Relaxed structures: F-43m BeTe(110) on C2/m Ga2O3(100)

4 cells of BeTe(110) on 5 of Ga2O3(100), with [001] along [001]; the film is strained by +2.9% and −4.8% in the plane and −0.2% along its normal. The learned potential PET-MAD placed the film on the substrate, for up to three pairs of terminations. DFT then relaxed up to 6 Å on each side of the interface, with the rest of the substrate held and the rest of the film rigid, and the same atoms of each slab alone.

The interface (40 Be, 80 Ga, 120 O and 40 Te atoms), relaxed in r2SCAN+rVV10:
280
Lattice="0 5.807 0 -15.1983 0 0 0 0 56" pbc="T T F"
O -13.681 1.219 6.899
O -10.641 1.219 6.899
O -7.601 1.219 6.899
O -4.562 1.219 6.899
O -1.522 1.219 6.899
O -13.679 4.522 6.917
O -10.639 4.522 6.917
O -7.599 4.522 6.917
O -4.56 4.522 6.917
O -1.52 4.522 6.917
Ga -12.161 5.777 7.176
Ga -9.121 5.777 7.176
Ga -6.081 5.777 7.176
Ga -3.042 5.777 7.176
Ga -0.002 5.777 7.176
Ga -13.679 2.866 7.777
Ga -10.639 2.866 7.777
Ga -7.6 2.866 7.777
Ga -4.56 2.866 7.777
Ga -1.52 2.866 7.777
O -12.159 2.854 8.839
O -9.12 2.854 8.839
O -6.08 2.854 8.839
O -3.04 2.854 8.839
O 0 2.854 8.839
O -12.159 5.8 9.067
O -9.119 5.8 9.067
O -6.079 5.8 9.067
O -3.04 5.8 9.067
O 0 5.8 9.067
Ga -13.679 5.769 10.081
Ga -10.639 5.769 10.081
Ga -7.599 5.769 10.081
Ga -4.559 5.769 10.081
Ga -1.52 5.769 10.081
Ga -12.161 2.958 10.787
Ga -9.121 2.958 10.787
Ga -6.081 2.958 10.787
Ga -3.042 2.958 10.787
Ga -0.002 2.958 10.787
O -13.68 4.153 10.922
O -10.641 4.153 10.922
O -7.601 4.153 10.922
O -4.561 4.153 10.922
O -1.522 4.153 10.922
O -13.68 1.573 10.992
O -10.64 1.573 10.992
O -7.6 1.573 10.992
O -4.561 1.573 10.992
O -1.521 1.573 10.992
O -12.159 2.749 12.811
O -9.119 2.749 12.811
O -6.079 2.749 12.811
O -3.04 2.749 12.811
O 0 2.749 12.811
O -12.159 0.141 12.899
O -9.119 0.141 12.899
O -6.079 0.141 12.899
O -3.04 0.141 12.899
O 0 0.141 12.899
Ga -13.679 1.353 12.979
Ga -10.639 1.353 12.979
Ga -7.599 1.353 12.979
Ga -4.559 1.353 12.979
Ga -1.52 1.353 12.979
Ga -12.159 4.341 13.787
Ga -9.119 4.341 13.787
Ga -6.079 4.341 13.787
Ga -3.04 4.341 13.787
Ga 0 4.341 13.787
O -13.679 4.299 14.825
O -10.639 4.299 14.825
O -7.599 4.299 14.825
O -4.559 4.299 14.825
O -1.52 4.299 14.825
O -13.679 1.485 14.909
O -10.639 1.485 14.909
O -7.599 1.485 14.909
O -4.559 1.485 14.909
O -1.52 1.485 14.909
Ga -12.159 1.442 15.948
Ga -9.119 1.442 15.948
Ga -6.079 1.442 15.948
Ga -3.04 1.442 15.948
Ga 0 1.442 15.948
Ga -13.679 4.431 16.756
Ga -10.639 4.431 16.756
Ga -7.599 4.431 16.756
Ga -4.559 4.431 16.756
Ga -1.52 4.431 16.756
O -12.159 5.643 16.835
O -9.119 5.643 16.835
O -6.079 5.643 16.835
O -3.04 5.643 16.835
O 0 5.643 16.835
O -12.159 3.035 16.923
O -9.119 3.035 16.923
O -6.079 3.035 16.923
O -3.04 3.035 16.923
O 0 3.035 16.923
O -13.679 1.599 18.84
O -10.639 1.599 18.84
O -7.599 1.599 18.84
O -4.559 1.599 18.84
O -1.52 1.599 18.84
O -13.679 4.206 18.752
O -10.639 4.206 18.752
O -7.599 4.206 18.752
O -4.559 4.206 18.752
O -1.52 4.206 18.752
Ga -12.159 2.811 18.92
Ga -9.119 2.811 18.92
Ga -6.079 2.811 18.92
Ga -3.04 2.811 18.92
Ga 0 2.811 18.92
Ga -13.679 5.799 19.728
Ga -10.639 5.799 19.728
Ga -7.599 5.799 19.728
Ga -4.559 5.799 19.728
Ga -1.52 5.799 19.728
O -12.159 5.756 20.767
O -9.119 5.756 20.767
O -6.079 5.756 20.767
O -3.04 5.756 20.767
O 0 5.756 20.767
O -12.159 2.943 20.85
O -9.119 2.943 20.85
O -6.079 2.943 20.85
O -3.04 2.943 20.85
O 0 2.943 20.85
Ga -13.679 2.9 21.889
Ga -10.639 2.9 21.889
Ga -7.599 2.9 21.889
Ga -4.559 2.9 21.889
Ga -1.52 2.9 21.889
Ga -12.159 0.081 22.697
Ga -9.119 0.081 22.697
Ga -6.079 0.081 22.697
Ga -3.04 0.081 22.697
Ga 0 0.081 22.697
O -13.679 1.293 22.777
O -10.639 1.293 22.777
O -7.599 1.293 22.777
O -4.559 1.293 22.777
O -1.52 1.293 22.777
O -13.679 4.492 22.865
O -10.639 4.492 22.865
O -7.599 4.492 22.865
O -4.559 4.492 22.865
O -1.52 4.492 22.865
O -9.15 5.639 24.64
O -6.042 5.654 24.643
O -9.16 3.049 24.672
O -6.035 3.055 24.679
O -12.21 5.669 24.692
O -2.99 5.691 24.717
O -12.213 3.037 24.797
Ga -10.663 4.248 24.833
Ga -7.603 4.218 24.791
Ga -4.548 4.269 24.842
O -0.012 5.691 24.77
O -2.985 3.073 24.851
Ga -13.668 4.287 24.917
Ga -1.516 4.312 24.933
O -0.01 3.085 24.955
Ga -9.166 1.443 25.538
Ga -6.036 1.454 25.555
Ga -12.218 1.438 25.702
Ga -3.011 1.461 25.728
Ga -0.018 1.455 25.81
O -7.604 1.482 26.461
O -10.651 1.369 26.619
O -7.599 4.409 26.64
O -4.566 1.411 26.671
O -10.657 4.382 26.725
O -4.566 4.431 26.737
O -13.69 1.347 26.843
O -1.541 1.389 26.889
O -13.593 4.408 26.895
O -1.54 4.463 26.962
Ga -9.096 4.408 27.695
Ga -6.125 4.439 27.725
Ga -12.044 4.281 27.917
Ga -15.135 4.444 27.889
Ga -3.151 4.402 27.888
Ga -7.622 1.544 28.342
O -9.001 0.212 28.536
Ga -10.485 1.439 28.534
O -9.083 2.787 28.528
O -6.226 0.235 28.589
Ga -4.76 1.51 28.602
O -12.035 2.583 28.642
O -6.185 2.819 28.564
O -3.233 2.741 28.693
O -15.181 2.8 28.733
Ga -13.685 1.617 28.792
Ga -1.603 1.852 28.776
O -3.527 5.704 29.144
O -11.632 5.601 29.165
O -14.853 5.737 29.173
Be -11.426 5.71 30.744
Be -3.631 5.723 30.736
Be -14.991 5.724 30.779
Te -1.723 1.235 31.284
Te -9.473 1.308 31.286
Te -5.501 1.331 31.323
Te -13.214 1.354 31.378
Be -7.489 0.139 31.585
Te -3.65 4.262 32.939
Te -15.077 4.266 32.961
Te -11.311 4.28 32.964
Be -1.761 2.837 33.131
Te -7.488 4.17 33.128
Be -9.473 2.785 33.158
Be -5.502 2.805 33.186
Be -13.191 2.862 33.218
Be -15.087 5.671 35.009
Be -11.289 5.667 35.013
Be -3.667 5.658 35.001
Te -13.188 1.343 35.098
Te -9.399 1.345 35.105
Te -5.566 1.335 35.106
Te -1.781 1.351 35.059
Be -7.489 5.685 35.077
Be -13.182 2.778 37.045
Be -9.382 2.778 37.045
Be -5.583 2.778 37.045
Be -1.783 2.778 37.045
Te -15.082 4.26 37.045
Te -11.282 4.26 37.045
Te -7.483 4.26 37.045
Te -3.683 4.26 37.045
Te -13.182 1.356 39.036
Te -9.383 1.356 39.036
Te -5.583 1.356 39.036
Te -1.783 1.356 39.036
Be -15.082 5.681 39.036
Be -11.282 5.681 39.036
Be -7.483 5.681 39.036
Be -3.683 5.681 39.036
Be -13.182 2.778 41.027
Be -9.382 2.778 41.027
Be -5.583 2.778 41.027
Be -1.783 2.778 41.027
Te -15.082 4.26 41.027
Te -11.282 4.26 41.027
Te -7.483 4.26 41.027
Te -3.683 4.26 41.027
Te -13.182 1.356 43.018
Te -9.383 1.356 43.018
Te -5.583 1.356 43.018
Te -1.783 1.356 43.018
Be -15.082 5.681 43.018
Be -11.282 5.681 43.018
Be -7.483 5.681 43.018
Be -3.683 5.681 43.018
Be -13.18 2.786 44.984
Be -9.38 2.786 44.984
Be -5.58 2.786 44.984
Be -1.781 2.786 44.984
Te -15.08 4.272 45.007
Te -11.28 4.272 45.007
Te -7.48 4.272 45.007
Te -3.681 4.272 45.007
Te -13.18 1.349 46.965
Te -9.38 1.349 46.965
Te -5.58 1.349 46.965
Te -1.781 1.349 46.965
Be -15.08 5.667 47.049
Be -11.28 5.667 47.049
Be -7.48 5.667 47.049
Be -3.681 5.667 47.049
Be -13.178 3.192 48.46
Be -9.379 3.192 48.46
Be -5.579 3.192 48.46
Be -1.779 3.192 48.46
Te -15.078 4.371 49.123
Te -11.278 4.371 49.123
Te -7.479 4.371 49.123
Te -3.679 4.371 49.123

The strained slab of F-43m BeTe(110) alone (40 Be and 40 Te atoms), relaxed in r2SCAN+rVV10:
80
Lattice="0 5.807 0 -15.1983 0 0 0 0 32" pbc="T T F"
Te -13.197 1.428 6.9
Te -9.398 1.428 6.9
Te -5.599 1.428 6.9
Te -1.799 1.428 6.9
Be -15.097 0.242 7.551
Be -11.297 0.242 7.551
Be -7.498 0.242 7.551
Be -3.699 0.241 7.551
Be -13.197 2.731 8.979
Be -9.398 2.731 8.979
Be -5.599 2.732 8.979
Be -1.798 2.732 8.979
Te -15.097 4.213 9.049
Te -11.298 4.213 9.05
Te -7.499 4.213 9.05
Te -3.699 4.213 9.049
Te -13.197 1.332 11.015
Te -9.397 1.332 11.015
Te -5.597 1.332 11.014
Te -1.799 1.332 11.014
Be -15.097 5.652 11.042
Be -11.297 5.652 11.042
Be -7.497 5.652 11.042
Be -3.698 5.652 11.042
Be -13.197 2.742 13.014
Be -9.397 2.742 13.014
Be -5.598 2.742 13.014
Be -1.798 2.742 13.014
Te -15.097 4.224 13.014
Te -11.297 4.224 13.014
Te -7.498 4.224 13.014
Te -3.698 4.224 13.014
Te -13.197 1.321 15.005
Te -9.397 1.321 15.005
Te -5.598 1.321 15.005
Te -1.798 1.321 15.005
Be -15.097 5.646 15.005
Be -11.297 5.646 15.005
Be -7.497 5.646 15.005
Be -3.698 5.646 15.005
Be -13.197 2.742 16.996
Be -9.397 2.742 16.996
Be -5.598 2.742 16.996
Be -1.798 2.742 16.996
Te -15.097 4.224 16.996
Te -11.297 4.224 16.996
Te -7.498 4.224 16.996
Te -3.698 4.224 16.996
Te -13.197 1.321 18.987
Te -9.397 1.321 18.987
Te -5.598 1.321 18.987
Te -1.798 1.321 18.987
Be -15.097 5.646 18.987
Be -11.297 5.646 18.987
Be -7.497 5.646 18.987
Be -3.698 5.646 18.987
Be -13.195 2.751 20.953
Be -9.395 2.751 20.953
Be -5.595 2.751 20.953
Be -1.796 2.751 20.953
Te -15.094 4.237 20.975
Te -11.295 4.237 20.975
Te -7.495 4.237 20.975
Te -3.696 4.237 20.975
Te -13.194 1.314 22.933
Te -9.395 1.314 22.933
Te -5.595 1.314 22.933
Te -1.796 1.314 22.933
Be -15.094 5.632 23.018
Be -11.295 5.632 23.018
Be -7.495 5.632 23.018
Be -3.696 5.632 23.018
Be -13.193 3.156 24.429
Be -9.393 3.156 24.429
Be -5.594 3.156 24.429
Be -1.794 3.156 24.429
Te -15.093 4.335 25.092
Te -11.293 4.335 25.092
Te -7.494 4.335 25.092
Te -3.694 4.335 25.092
